Relaxed crystal structures

CdGaAlSe4 (I-4), relaxed in HSE06:
{"group": "I-4", "cell": {"a": 5.842, "c": 10.773}, "sites": [["Cd", "2a", 0, 0, 0], ["Ga", "2b", 0, 0, 0.5], ["Al", "2c", 0, 0.5, 0.25], ["Se", "8g", 0.2317, 0.2327, 0.6377]]}

MgGaAlTe4 (I-4), relaxed in HSE06:
{"group": "I-4", "cell": {"a": 6.239, "c": 11.76}, "sites": [["Mg", "2a", 0, 0, 0], ["Ga", "2b", 0, 0, 0.5], ["Al", "2c", 0, 0.5, 0.25], ["Te", "8g", 0.2318, 0.2439, 0.6359]]}
